Relaxed structures from a DFT study of an As vacancy near the interface of Al2O3 on cation-terminated In0.5Ga0.5As(001)

They can include metastable forms and reference structures, such as a clean host or a free molecule. Learned potentials proposed many of the starting structures, and made any amorphous part.

A periodic cell (Al116As95Ga56H4In56O196, charge +1), relaxed in HSE06:
523
Lattice="11.849 11.7451 0 -11.849 11.7451 0 0.4268 0.5867 31.418" pbc="T T T"
In -5.333 5.684 0.042
In -5.334 17.377 0.017
Ga -2.773 3.14 0.065
O -3.98 10.597 0.12
O 7.871 10.6 0.119
In -11.318 11.862 0.089
In 0.479 11.866 0.054
Ga -2.748 14.891 0.087
Ga 2.671 3.317 0.238
Ga 2.671 15.068 0.226
In -0.441 6.62 0.276
In -0.399 18.377 0.262
In -5.701 11.811 0.454
In 6.141 11.807 0.454
Ga 2.915 9.179 0.836
Ga -2.891 9.281 0.846
Ga 8.981 9.291 0.818
Ga -8.888 9.181 0.861
As 4.394 4.761 1.522
As 4.407 16.502 1.524
As -1.606 4.725 1.654
As 7.534 7.487 1.721
As -4.193 13.562 1.663
As 7.657 13.551 1.653
As -1.57 16.481 1.651
As -4.335 7.525 1.823
As 1.541 7.487 1.823
As 1.705 13.407 1.818
As 1.574 19.231 1.827
As -1.319 10.795 1.897
As 10.564 10.786 1.87
As -10.125 13.427 1.857
As 4.434 10.63 2.007
As -7.389 10.655 2.033
In 0.046 3.229 3.097
In -5.943 14.99 3.056
In 0.099 14.999 3.078
In 5.953 15.02 3.067
Ga 3.097 6.098 3.191
Ga -2.865 12.106 3.25
Ga 9.038 12.115 3.221
Ga -2.923 17.886 3.204
Ga 3.149 17.861 3.189
Ga -2.957 6.097 3.257
In 6.013 8.969 3.277
In 0.076 9.129 3.306
In 0.117 20.887 3.3
In -5.802 9.094 3.404
Ga -8.791 12.11 3.437
Ga 3.025 12.095 3.404
As 1.667 4.652 4.619
As 7.653 10.534 4.619
As 1.731 16.39 4.623
As -4.362 16.458 4.623
As -1.519 1.845 4.708
As -4.31 4.629 4.696
As -7.473 7.628 4.747
As -1.557 7.615 4.691
As 4.348 7.605 4.726
As -1.491 13.576 4.695
As 4.494 13.55 4.709
As -1.513 19.345 4.671
As 1.688 10.544 4.795
As -10.14 10.559 4.802
As -4.258 10.745 4.848
As -7.338 13.567 4.774
Ga -2.642 15.323 5.866
Ga 3.035 3.254 6.141
In 0.087 6.14 6.11
Ga 8.981 9.086 6.138
In 6.062 11.992 6.123
In 0.176 17.924 6.087
In 0.062 0.327 6.161
Ga -2.907 3.226 6.189
In -5.846 6.142 6.162
In 5.955 6.154 6.198
Ga -8.766 9.124 6.24
Ga -2.921 9.1 6.151
Ga 3.044 9.083 6.236
In 0.1 12.084 6.186
Ga 3.091 14.98 6.152
In -5.696 12.394 6.523
As 1.699 1.748 7.627
As 4.443 4.61 7.649
As -1.502 4.686 7.62
As -4.249 7.618 7.633
As 1.693 7.556 7.635
As 7.601 7.619 7.608
As -1.483 10.533 7.612
As -7.371 10.626 7.642
As 4.456 10.554 7.632
As 10.331 10.557 7.609
As 1.743 13.493 7.628
As 7.611 13.461 7.643
As 4.42 16.43 7.648
As -1.454 16.47 7.629
As 1.697 19.37 7.657
In -5.724 14.56 8.706
In 0.083 3.193 9.088
Ga -2.861 6.144 9.087
Ga 3.08 6.089 9.105
In 0.111 9.026 9.109
In -5.874 9.059 9.087
In 6.016 9.069 9.111
Ga -8.81 11.993 9.119
Ga 3.087 12.004 9.106
Ga 8.979 11.999 9.111
In 0.12 14.922 9.07
In 6.018 14.945 9.097
Ga -2.916 17.875 9.082
Ga 3.046 17.875 9.107
In 0.037 20.808 9.085
Ga -2.602 11.654 9.439
As -4.286 16.233 10.353
As -10.217 10.527 10.55
As 1.688 10.53 10.546
As -7.395 13.489 10.495
As -4.227 4.684 10.554
As 1.671 4.674 10.557
As -1.491 7.574 10.587
As 4.442 7.553 10.559
As 7.617 10.523 10.575
As -1.475 13.469 10.584
As 4.426 13.487 10.573
As 10.352 13.466 10.575
As 1.652 16.432 10.564
As -1.529 19.307 10.561
As 4.418 19.317 10.582
As -4.283 10.437 10.668
Ga -2.854 3.222 12.018
Ga 3.067 3.208 11.969
Ga 3.032 9.015 11.983
Ga 8.953 9.014 12.032
In 6.057 12.037 12.028
In -5.836 12.068 12.035
Ga -2.909 14.965 11.992
Ga 3.034 14.965 12.001
In -5.784 17.761 11.952
Ga 2.99 20.78 11.977
In 0.113 6.122 12.086
Ga -2.862 8.966 12.104
In 0.127 11.961 12.093
In 11.927 11.988 12.071
In 0.078 17.884 12.078
In 6.047 17.876 12.069
As -7.456 10.498 13.36
As 4.41 10.498 13.36
As 1.675 1.796 13.459
As -1.477 4.637 13.545
As 4.434 4.634 13.466
As -1.517 10.474 13.511
As 10.309 10.471 13.491
As -4.224 13.532 13.491
As 7.631 13.543 13.49
As 1.663 13.551 13.493
As -1.506 16.37 13.512
As 4.416 16.397 13.486
As -4.217 19.244 13.505
As 1.656 19.374 13.549
As -4.204 7.539 13.614
As 1.679 7.626 13.552
In 6.003 9.084 14.849
Ga -8.775 12.006 14.766
Ga 3.087 12 14.772
Ga 3.076 6.102 14.933
In -5.862 9.135 14.892
Ga -2.855 12.023 14.905
Ga 8.985 12.016 14.896
Ga 3.051 17.857 14.942
In -5.875 14.931 15.004
In 5.978 14.937 14.997
In 0.105 3.204 15.076
Ga -2.811 6.037 15.096
In -0.017 8.982 15.071
In 0.071 14.96 15.083
Ga -2.835 17.793 15.054
In -0.042 20.738 15.055
As -10.256 10.699 16.219
As 1.605 10.699 16.229
As 7.44 10.731 16.285
As -4.398 10.757 16.311
As -7.329 13.211 16.338
As 4.522 13.221 16.336
As 4.514 7.554 16.373
As 4.502 19.307 16.377
As 1.776 4.689 16.481
As -1.475 13.337 16.488
As 10.378 13.334 16.473
As -4.207 16.277 16.525
As 7.64 16.274 16.536
As 1.752 16.44 16.484
As -1.443 7.434 16.684
As -1.46 19.174 16.661
Ga 2.916 9.047 17.415
Ga 2.9 20.796 17.412
Ga -3.082 9.104 17.499
Ga 8.76 9.1 17.49
Ga -8.763 14.647 17.642
Ga 3.078 14.652 17.637
In -5.431 6.445 17.798
In -5.426 18.183 17.802
In 0.422 12.248 18.02
In -11.43 12.252 18.011
Ga 8.876 14.549 18.002
Ga -2.978 14.561 18.009
O 1.545 7.997 18.159
O 1.532 19.745 18.159
In 0.52 6.184 18.303
In -5.752 12.137 18.295
In 6.098 12.124 18.283
In 0.496 17.936 18.305
O -4.462 8.159 18.387
O 7.389 8.152 18.391
O 1.631 2.125 18.591
O 1.628 13.872 18.589
O -3.995 13.236 18.934
O 7.856 13.223 18.922
O 4.345 15.081 18.946
H -2.199 3.691 19.019
O -7.5 15.079 18.953
H -2.205 15.454 19.021
O -9.006 10.014 19.088
O 2.852 10.009 19.09
O -3.075 10.155 19.116
O 8.773 10.153 19.106
O 3.389 6.021 19.521
O 3.392 17.767 19.514
Al 1.385 8.98 19.595
O -7.485 12.449 19.604
O 4.365 12.447 19.597
Al 1.379 20.729 19.594
O -6.091 10.261 19.669
O 5.762 10.262 19.667
O 0.745 4.625 19.761
Al 4.594 4.837 19.8
Al -4.604 9.295 19.756
O -0.305 9.349 19.848
Al 7.248 9.293 19.755
O 0.745 16.375 19.761
Al 4.596 16.583 19.795
O -5.765 17.576 19.788
O 6.084 17.578 19.785
O -0.313 21.093 19.847
O -0.187 11.777 19.935
O 11.667 11.773 19.927
Al 1.181 2.961 20.079
Al -1.632 10.639 20.129
Al 10.213 10.639 20.121
Al -7.783 10.791 20.145
Al 4.071 10.791 20.146
Al 1.18 14.709 20.077
O -0.024 6.964 20.462
O -0.036 18.708 20.461
Al -7.443 13.995 20.587
Al 4.409 13.994 20.578
Al 8.043 13.222 20.748
O -0.349 2.502 20.829
Al -3.807 13.225 20.758
O -0.352 14.251 20.823
O -5.544 13.958 20.906
O 6.308 13.957 20.893
O 2.298 20.067 20.949
Al 3.127 6.812 21.005
O 2.302 8.322 20.954
Al 3.128 18.559 20.996
O 2.631 2.938 21.094
O -2.248 12.234 21.117
O 9.604 12.233 21.106
O 2.631 14.682 21.09
Al 0.489 5.518 21.245
O -4.623 8.208 21.19
O 7.222 8.209 21.191
Al 0.487 17.265 21.245
Al -0.803 8.342 21.337
Al -0.81 20.089 21.335
Al -5.619 6.711 21.354
Al 6.229 6.712 21.357
O -2.225 9.527 21.399
O -7.065 15.771 21.384
O 4.786 15.769 21.377
O -2.233 21.278 21.396
O -3.247 14.846 21.499
O 8.605 14.841 21.494
Al -0.396 12.593 21.627
Al 11.459 12.583 21.613
O -8.629 10.628 21.793
O 3.224 10.627 21.795
Al -1.519 3.284 21.948
O -4.47 11.94 21.931
O 7.383 11.939 21.925
Al -1.52 15.034 21.943
Al -5.105 15.437 21.914
Al 6.747 15.433 21.904
O 2.15 5.662 21.992
O 4.585 6.929 21.986
O 2.151 17.411 21.989
O 4.584 18.676 21.979
O -0.855 4.911 22.229
O -7.508 12.944 22.177
O 4.345 12.942 22.17
O -0.857 16.659 22.233
O 6.97 17.183 22.347
Al 3.1 4.087 22.442
O -10.57 12.676 22.385
O 1.28 12.674 22.384
Al 3.101 15.833 22.436
O -4.884 17.188 22.355
O -1.914 7.39 22.468
Al -3.317 8.549 22.487
O 0.376 9.048 22.525
Al 2.192 9.255 22.468
O -1.921 19.139 22.465
Al -3.323 20.299 22.489
O 0.373 20.791 22.522
Al 2.189 21 22.464
Al -5.829 12.843 22.619
Al 6.023 12.839 22.614
Al -2.834 11.499 22.808
Al 9.021 11.496 22.799
Al -8.947 12.113 22.819
Al 2.906 12.115 22.814
O -0.949 11.437 23.014
O 10.905 11.436 22.999
O -0.808 2.337 23.268
O -0.808 14.068 23.251
O -5.286 14.445 23.362
O 6.567 14.441 23.35
Al -1.528 6.031 23.489
Al -1.536 17.782 23.488
O 1.642 3.75 23.615
O 2.918 8.104 23.629
O 1.637 15.497 23.605
O 2.917 19.852 23.625
O 4.19 4.765 23.698
O -3.263 9.961 23.653
O 8.588 9.964 23.655
O 4.187 16.51 23.691
Al 1.062 2.067 23.786
Al 3.843 6.568 23.804
O -4.214 7.687 23.827
O 7.633 7.696 23.83
Al -0.008 10.224 23.809
Al 1.071 13.811 23.784
Al 3.835 18.312 23.792
Al -0.008 21.97 23.804
Al -4.519 5.982 24.029
O -2.971 12.909 23.959
O 8.89 12.901 23.954
Al -4.537 17.74 24.04
O 1.825 10.332 24.059
O 1.824 22.076 24.057
O -2.856 5.176 24.242
O -2.866 16.934 24.243
O -0.061 6.36 24.444
O -5.641 12.215 24.386
O 6.217 12.213 24.382
O -9.023 13.03 24.361
O 2.832 13.039 24.354
O -0.067 18.114 24.439
Al -4.475 13.525 24.602
Al 7.385 13.522 24.586
Al 1.221 5.111 24.733
O 5.308 6.82 24.743
Al 1.213 16.861 24.719
O 5.297 18.558 24.739
Al -1.505 13.439 24.907
Al 10.339 13.446 24.922
Al -3.641 8.946 25.086
Al 2.433 8.982 25.088
Al 8.207 8.952 25.089
Al 2.431 20.724 25.086
O 0.27 1.469 25.239
O -0.79 9.565 25.236
O 0.272 13.214 25.233
Al -6.783 16.419 25.246
Al 5.065 16.444 25.243
O -5.02 16.542 25.245
O 6.829 16.548 25.241
O 2.657 17.694 25.241
O -0.792 21.316 25.232
O 2.665 5.945 25.257
O -5.464 9.556 25.391
O 6.387 9.562 25.405
O -2.343 7.575 25.546
O -2.346 19.325 25.551
Al -3.287 4.155 25.726
Al -0.415 7.776 25.7
Al -3.284 15.9 25.714
Al -0.419 19.527 25.7
O -1.582 3.376 25.814
O -1.583 15.118 25.787
Al -6.425 8.169 25.884
Al 5.427 8.174 25.898
Al -5.736 11.237 25.864
Al 6.122 11.247 25.87
Al -8.125 13.224 25.882
Al 3.726 13.239 25.878
O 7.872 14.273 26.041
O -7.202 14.793 25.969
O 4.639 14.814 25.969
O -3.982 14.276 26.062
O 1.277 8.319 26.206
O 3.757 8.775 26.209
O 1.274 20.072 26.209
O 3.755 20.51 26.209
O 1.065 4.319 26.319
O -2.065 12.26 26.286
O 9.781 12.268 26.301
O 1.057 16.071 26.305
O -7.237 11.829 26.547
O 4.622 11.852 26.548
O -3.226 9.713 26.679
O 8.628 9.716 26.682
Al -1.531 10.518 26.692
Al 10.319 10.524 26.689
Al 0.774 1.065 26.838
Al 0.768 12.813 26.838
O 4.559 5.373 26.912
O 4.544 17.14 26.907
Al 2.647 5.122 27.024
Al 2.64 16.871 27.006
Al -0.393 3.678 27.106
O -0.686 6.584 27.056
Al -2.448 6.672 27.052
O -5.267 7.498 27.091
O 6.6 7.484 27.086
O 0.275 11.196 27.061
O -9.424 13.249 27.125
O 2.423 13.252 27.117
Al -0.401 15.428 27.088
O -0.687 18.332 27.052
Al -2.451 18.416 27.054
O 0.28 22.939 27.063
O -4.869 12.069 27.213
O 6.988 12.069 27.229
O -3.127 5.077 27.258
O -3.103 16.807 27.256
Al -3.358 13.042 27.37
Al 8.487 13.071 27.39
Al 2.627 8.112 27.588
Al 2.632 19.858 27.591
Al -6.971 15.426 27.735
Al 4.863 15.448 27.734
O -0.259 2.079 27.888
O -0.264 13.835 27.874
O 1.946 6.471 27.986
Al -4.195 8.859 28.02
Al 7.664 8.86 28.025
O 1.948 18.218 27.975
Al 5.624 6.346 28.125
Al 5.603 18.113 28.136
O 3.128 3.827 28.214
O -1.003 9.478 28.215
O 3.112 15.581 28.205
O -0.992 21.215 28.202
Al 0.286 6.226 28.45
O 4.192 7.58 28.395
O -5.76 9.741 28.441
Al -6.411 12.132 28.351
Al 5.442 12.162 28.352
Al 0.29 17.969 28.439
O 4.187 19.338 28.42
O -2.964 7.489 28.459
O 6.099 9.71 28.453
O -6.914 13.859 28.475
O 4.929 13.881 28.477
O -3.026 14.433 28.533
O 8.701 14.461 28.534
O -5.559 16.373 28.474
O 6.251 16.41 28.492
O -2.96 19.23 28.468
Al 0.388 10.437 28.614
Al 0.408 22.159 28.603
O -0.071 4.513 28.696
O 1.986 9.551 28.676
Al 3.101 13.725 28.748
Al -3.818 15.98 28.718
Al 7.986 16.018 28.727
O -0.074 16.26 28.684
O 1.999 21.285 28.688
O -2.598 12.08 28.833
Al -8.743 13.718 28.756
O 9.275 12.114 28.86
O -8.113 11.922 29.145
O 3.74 11.931 29.138
Al -1.266 13.173 29.223
Al 10.669 13.106 29.259
Al -6.624 8.598 29.425
Al 5.215 8.574 29.423
Al -1.828 20.241 29.446
Al -1.842 8.496 29.452
O -3.39 9.525 29.504
O 8.485 9.543 29.495
O -0.385 7.211 29.681
Al 3.052 10.499 29.743
O -0.078 11.791 29.722
O -0.373 18.952 29.675
O -0.023 23.497 29.738
O -5.648 7.148 29.763
O 6.184 7.113 29.758
Al -8.792 10.492 29.764
Al -3.771 11.177 29.773
Al 8.088 11.192 29.77
O -5.319 12.056 29.837
O 6.528 12.052 29.836
O 1.744 2.142 29.928
O 1.744 13.894 29.92
Al 0.653 3.544 30.026
Al 0.656 15.294 30.011
O -3.527 16.5 30.445
O -3.542 4.794 30.452
O -0.947 2.682 30.559
O -7.631 9.409 30.589
O 4.193 9.395 30.572
O -0.947 14.443 30.564
H -7.695 15.008 30.697
H 4.16 15.02 30.689
O 1.496 4.645 31.088
O 1.496 16.398 31.077
O -1.417 8.8 31.19
O 2.157 10.8 31.229
O -1.384 20.552 31.176
O -9.66 10.793 31.262
